Relaxed structures from a DFT study of Pb on Si's site at the intrinsic stacking fault on (111) in Si (Fd-3m)

They can include metastable forms, forms that only their symmetry keeps from distorting, and reference structures, such as a clean host or a free molecule. Many lattices were held, and may come from another functional. Learned potentials proposed many of the starting structures, and made any amorphous part.

A periodic cell with the fault and a point defect at one site (1 Pb and 191 Si atoms), relaxed in r2SCAN:
192
Lattice="11.54 -6.6626 0 0 13.3252 0 0 0 25.1684" pbc="T T T"
Si 5.777 -3.334 2.333
Si 9.594 -3.283 2.335
Pb 0 0.001 2.33
Si 3.898 -0.003 2.335
Si 7.693 0.001 2.33
Si 5.762 3.328 2.333
Si 9.587 3.29 2.335
Si 1.946 3.379 2.335
Si 0 6.672 2.333
Si 3.846 6.664 2.33
Si 7.641 6.66 2.335
Si 1.952 9.953 2.335
Si 7.697 -4.443 3.125
Si 5.802 -1.118 3.122
Si 9.609 -1.077 3.122
Si 3.842 2.22 3.125
Si 7.669 2.2 3.121
Si 5.738 5.544 3.122
Si 1.931 5.586 3.122
Si 0 8.89 3.125
Si 3.87 8.863 3.122
Si 2.1 -1.211 3.193
Si 0 2.426 3.193
Si 9.44 5.452 3.193
Si 7.69 -4.439 5.48
Si 1.953 -1.127 5.52
Si 5.773 -1.112 5.48
Si 9.617 -1.105 5.48
Si 3.849 2.223 5.479
Si 7.689 2.22 5.48
Si 0 2.256 5.52
Si 9.587 5.536 5.52
Si 1.923 5.557 5.48
Si 5.766 5.551 5.48
Si 0 8.881 5.48
Si 3.85 8.882 5.48
Si 9.613 -5.549 6.26
Si 3.867 -2.232 6.296
Si 7.696 -2.219 6.265
Si 1.927 1.113 6.26
Si 5.769 1.108 6.265
Si 9.614 1.113 6.265
Si 3.844 4.444 6.265
Si 7.672 4.431 6.296
Si 0 4.467 6.296
Si 1.926 7.776 6.265
Si 5.77 7.771 6.265
Si 0 11.102 6.26
Si 9.616 -5.552 8.615
Si 3.86 -2.229 8.64
Si 7.695 -2.221 8.619
Si 1.924 1.111 8.615
Si 5.769 1.109 8.619
Si 9.615 1.113 8.619
Si 3.844 4.442 8.619
Si 7.679 4.434 8.64
Si 0 4.458 8.64
Si 1.924 7.775 8.619
Si 5.771 7.771 8.619
Si 0 11.104 8.615
Si 5.78 -3.337 9.419
Si 9.618 -3.33 9.407
Si 0 0.001 9.402
Si 3.847 -0.001 9.407
Si 7.693 0 9.407
Si 1.922 3.332 9.407
Si 5.76 3.326 9.419
Si 9.616 3.332 9.407
Si 0 6.675 9.419
Si 3.846 6.663 9.407
Si 7.693 6.662 9.407
Si 1.924 9.995 9.407
Si 5.774 -3.333 11.785
Si 9.616 -3.331 11.777
Si 0 0.001 11.774
Si 3.847 0.001 11.777
Si 7.694 0.001 11.777
Si 1.924 3.331 11.777
Si 5.766 3.329 11.785
Si 9.618 3.332 11.777
Si 0 6.668 11.785
Si 3.847 6.663 11.777
Si 7.694 6.664 11.777
Si 1.923 9.994 11.777
Si 9.617 -5.552 12.568
Si 3.847 -2.22 12.564
Si 7.695 -2.219 12.571
Si 1.922 1.11 12.568
Si 5.77 1.108 12.571
Si 9.615 1.112 12.571
Si 0 4.442 12.564
Si 3.844 4.443 12.571
Si 7.693 4.442 12.564
Si 1.925 7.775 12.571
Si 5.77 7.771 12.571
Si 0 11.106 12.568
Si 9.617 -5.552 14.938
Si 3.845 -2.219 14.933
Si 7.694 -2.219 14.94
Si 1.923 1.111 14.939
Si 5.771 1.111 14.94
Si 9.616 1.111 14.94
Si 0 4.441 14.933
Si 3.846 4.444 14.94
Si 7.695 4.444 14.933
Si 1.924 7.774 14.94
Si 5.77 7.773 14.94
Si 0 11.105 14.939
Si 5.767 -3.328 15.72
Si 9.618 -3.33 15.724
Si 0 0.001 15.727
Si 3.847 0 15.724
Si 7.694 0.001 15.728
Si 1.923 3.333 15.724
Si 5.774 3.334 15.72
Si 9.616 3.333 15.724
Si 0 6.66 15.72
Si 3.847 6.664 15.728
Si 7.694 6.663 15.724
Si 1.924 9.995 15.724
Si 5.764 -3.327 18.07
Si 9.616 -3.329 18.076
Si 0 0.001 18.08
Si 3.848 0.001 18.076
Si 7.693 0.001 18.08
Si 1.924 3.333 18.076
Si 5.776 3.336 18.07
Si 9.616 3.332 18.076
Si 0 6.657 18.07
Si 3.847 6.664 18.08
Si 7.692 6.664 18.076
Si 1.924 9.994 18.076
Si 7.686 -4.436 18.845
Si 3.855 2.227 18.845
Si 0 8.875 18.845
Si 1.925 -1.11 18.859
Si 5.77 -1.109 18.862
Si 9.617 -1.11 18.862
Si 0 2.224 18.859
Si 7.694 2.222 18.862
Si 1.924 5.553 18.862
Si 5.771 5.554 18.862
Si 9.615 5.553 18.859
Si 3.846 8.885 18.862
Si 7.679 -4.432 21.193
Si 1.925 -1.11 21.213
Si 5.77 -1.108 21.217
Si 9.616 -1.11 21.217
Si 0 2.225 21.213
Si 3.861 2.231 21.193
Si 7.695 2.222 21.217
Si 1.924 5.553 21.217
Si 5.771 5.555 21.217
Si 9.615 5.553 21.213
Si 0 8.868 21.193
Si 3.846 8.885 21.217
Si 9.596 -5.539 21.968
Si 3.847 -2.22 22.001
Si 7.692 -2.219 21.999
Si 1.944 1.124 21.968
Si 5.771 1.113 21.999
Si 9.618 1.111 21.999
Si 0 4.444 22.001
Si 3.848 4.443 21.999
Si 7.693 4.443 22.001
Si 1.923 7.774 21.999
Si 5.77 7.776 22
Si 0 11.082 21.968
Si 9.59 -5.536 24.311
Si 1.949 1.127 24.311
Si 0 11.076 24.311
Si 3.851 -2.222 24.356
Si 7.695 -2.221 24.357
Si 5.768 1.111 24.356
Si 9.617 1.115 24.356
Si 0 4.449 24.356
Si 3.844 4.442 24.356
Si 7.689 4.441 24.356
Si 1.923 7.777 24.356
Si 5.772 7.773 24.357
Si 0 0.001 24.922
Si 5.774 -3.332 25.145
Si 9.621 -3.327 25.143
Si 3.846 -0.003 25.143
Si 7.693 0.002 25.142
Si 1.919 3.335 25.143
Si 5.766 3.331 25.145
Si 9.613 3.336 25.143
Si 0 6.669 25.145
Si 3.847 6.664 25.142
Si 7.694 6.659 25.143
Si 1.927 9.998 25.143

A periodic cell with the fault and a point defect at one site (1 Pb and 191 Si atoms), relaxed in r2SCAN:
192
Lattice="11.54 -6.6626 0 0 13.3252 0 0 0 25.1684" pbc="T T T"
Si 5.766 -3.329 2.334
Si 9.613 -3.334 2.336
Si 3.847 0.006 2.336
Si 7.693 0.001 2.337
Si 11.539 -0.004 2.334
Si 1.927 3.329 2.336
Si 5.774 3.335 2.334
Si 9.621 3.33 2.336
Si 3.846 6.663 2.337
Si 7.694 6.667 2.336
Si 1.918 9.992 2.336
Si 0.001 0 2.556
Si 7.689 -4.439 3.123
Si 5.768 -1.108 3.122
Si 9.615 -1.113 3.123
Si 3.852 2.225 3.123
Si 7.695 2.223 3.123
Si 1.923 5.551 3.123
Si 5.772 5.555 3.123
Si 0 8.878 3.123
Si 3.845 8.885 3.123
Si 1.95 -1.125 3.168
Si 0.001 2.251 3.168
Si 9.591 5.538 3.168
Si 7.692 -4.44 5.479
Si 1.943 -1.121 5.512
Si 5.77 -1.11 5.479
Si 9.617 -1.108 5.48
Si 0 2.246 5.512
Si 3.847 2.223 5.479
Si 7.692 2.222 5.48
Si 9.596 5.541 5.512
Si 1.922 5.555 5.48
Si 5.769 5.552 5.48
Si -0.001 8.883 5.479
Si 3.847 8.885 5.48
Si 9.615 -5.55 6.266
Si 3.861 -2.228 6.285
Si 7.694 -2.219 6.262
Si 1.925 1.113 6.266
Si 5.77 1.111 6.263
Si 9.615 1.112 6.263
Si 3.845 4.444 6.263
Si 7.678 4.435 6.286
Si 0 4.46 6.286
Si 1.924 7.775 6.263
Si 5.77 7.773 6.262
Si 0 11.103 6.266
Si 9.614 -5.55 8.618
Si 3.854 -2.224 8.631
Si 7.693 -2.219 8.616
Si 1.924 1.113 8.618
Si 5.769 1.112 8.616
Si 9.616 1.112 8.616
Si 3.846 4.443 8.617
Si 7.685 4.439 8.632
Si -0.001 4.452 8.632
Si 1.923 7.775 8.616
Si 5.769 7.774 8.616
Si -0.001 11.104 8.618
Si 5.775 -3.333 9.412
Si 9.615 -3.328 9.406
Si 0 0.001 9.402
Si 3.847 0.002 9.405
Si 7.693 0.002 9.404
Si 1.924 3.334 9.406
Si 5.764 3.33 9.413
Si 9.615 3.332 9.406
Si -0.001 6.671 9.413
Si 3.846 6.664 9.404
Si 7.692 6.664 9.406
Si 1.924 9.994 9.406
Si 5.772 -3.331 11.78
Si 9.615 -3.33 11.775
Si 0 0.001 11.773
Si 3.846 0.003 11.775
Si 7.693 0.002 11.775
Si 1.924 3.332 11.775
Si 5.767 3.331 11.781
Si 9.617 3.332 11.776
Si 0 6.667 11.781
Si 3.846 6.664 11.775
Si 7.693 6.665 11.775
Si 1.922 9.995 11.775
Si 9.617 -5.551 12.566
Si 3.845 -2.219 12.561
Si 7.694 -2.219 12.568
Si 1.922 1.111 12.566
Si 5.769 1.11 12.568
Si 9.615 1.113 12.569
Si 0 4.442 12.562
Si 3.845 4.444 12.569
Si 7.694 4.444 12.562
Si 1.924 7.775 12.569
Si 5.77 7.773 12.568
Si 0 11.107 12.567
Si 9.617 -5.552 14.937
Si 3.844 -2.218 14.929
Si 7.694 -2.219 14.938
Si 1.923 1.111 14.937
Si 5.77 1.111 14.938
Si 9.616 1.111 14.938
Si 0 4.439 14.93
Si 3.847 4.443 14.938
Si 7.696 4.444 14.93
Si 1.924 7.774 14.938
Si 5.77 7.773 14.938
Si 0 11.106 14.937
Si 5.765 -3.327 15.715
Si 9.618 -3.33 15.723
Si 0 0.001 15.727
Si 3.846 0 15.723
Si 7.694 0.001 15.726
Si 1.922 3.332 15.723
Si 5.776 3.335 15.715
Si 9.617 3.334 15.723
Si 0 6.658 15.716
Si 3.847 6.664 15.726
Si 7.694 6.663 15.723
Si 1.924 9.996 15.723
Si 5.76 -3.325 18.063
Si 9.616 -3.332 18.075
Si 0.001 0 18.081
Si 3.847 0.001 18.075
Si 7.693 0 18.078
Si 1.924 3.331 18.075
Si 5.781 3.338 18.064
Si 9.618 3.331 18.075
Si 0 6.65 18.064
Si 3.846 6.663 18.078
Si 7.694 6.664 18.075
Si 1.923 9.993 18.075
Si 7.68 -4.434 18.836
Si 3.861 2.229 18.837
Si 0 8.867 18.837
Si 1.925 -1.111 18.864
Si 5.769 -1.109 18.86
Si 9.616 -1.113 18.86
Si 0 2.221 18.864
Si 7.696 2.222 18.86
Si 1.924 5.55 18.86
Si 5.772 5.554 18.859
Si 9.617 5.552 18.863
Si 3.845 8.884 18.86
Si 7.672 -4.43 21.181
Si 1.928 -1.113 21.22
Si 5.77 -1.107 21.215
Si 9.614 -1.112 21.215
Si 0.001 2.224 21.22
Si 3.868 2.234 21.181
Si 7.696 2.22 21.215
Si 9.614 5.55 21.22
Si 1.925 5.55 21.215
Si 5.77 5.555 21.215
Si 0 8.859 21.182
Si 3.844 8.882 21.215
Si 9.587 -5.535 21.959
Si 3.851 -2.223 22.001
Si 7.69 -2.22 22
Si 1.955 1.128 21.96
Si 5.773 1.113 22
Si 9.617 1.106 22
Si 0 4.444 22.001
Si 3.85 4.444 22
Si 7.691 4.441 22.001
Si 1.923 7.769 22
Si 5.767 7.776 22
Si 0.001 11.069 21.96
Si 9.441 -5.45 24.285
Si 2.1 1.212 24.286
Si 0.001 10.9 24.286
Si 3.843 -2.218 24.356
Si 7.67 -2.199 24.359
Si 5.802 1.121 24.359
Si 9.608 1.079 24.358
Si 0 4.436 24.356
Si 7.698 4.444 24.356
Si 3.87 4.465 24.358
Si 1.93 7.741 24.359
Si 5.739 7.782 24.359
Si 5.763 -3.328 25.146
Si 9.587 -3.29 25.145
Pb 0 0 25.148
Si 3.899 0.005 25.145
Si 7.693 0 25.148
Si 5.777 3.337 25.146
Si 9.595 3.285 25.144
Si 1.953 3.374 25.145
Si -0.001 6.654 25.146
Si 3.847 6.663 25.148
Si 7.643 6.667 25.145
Si 1.946 9.947 25.145
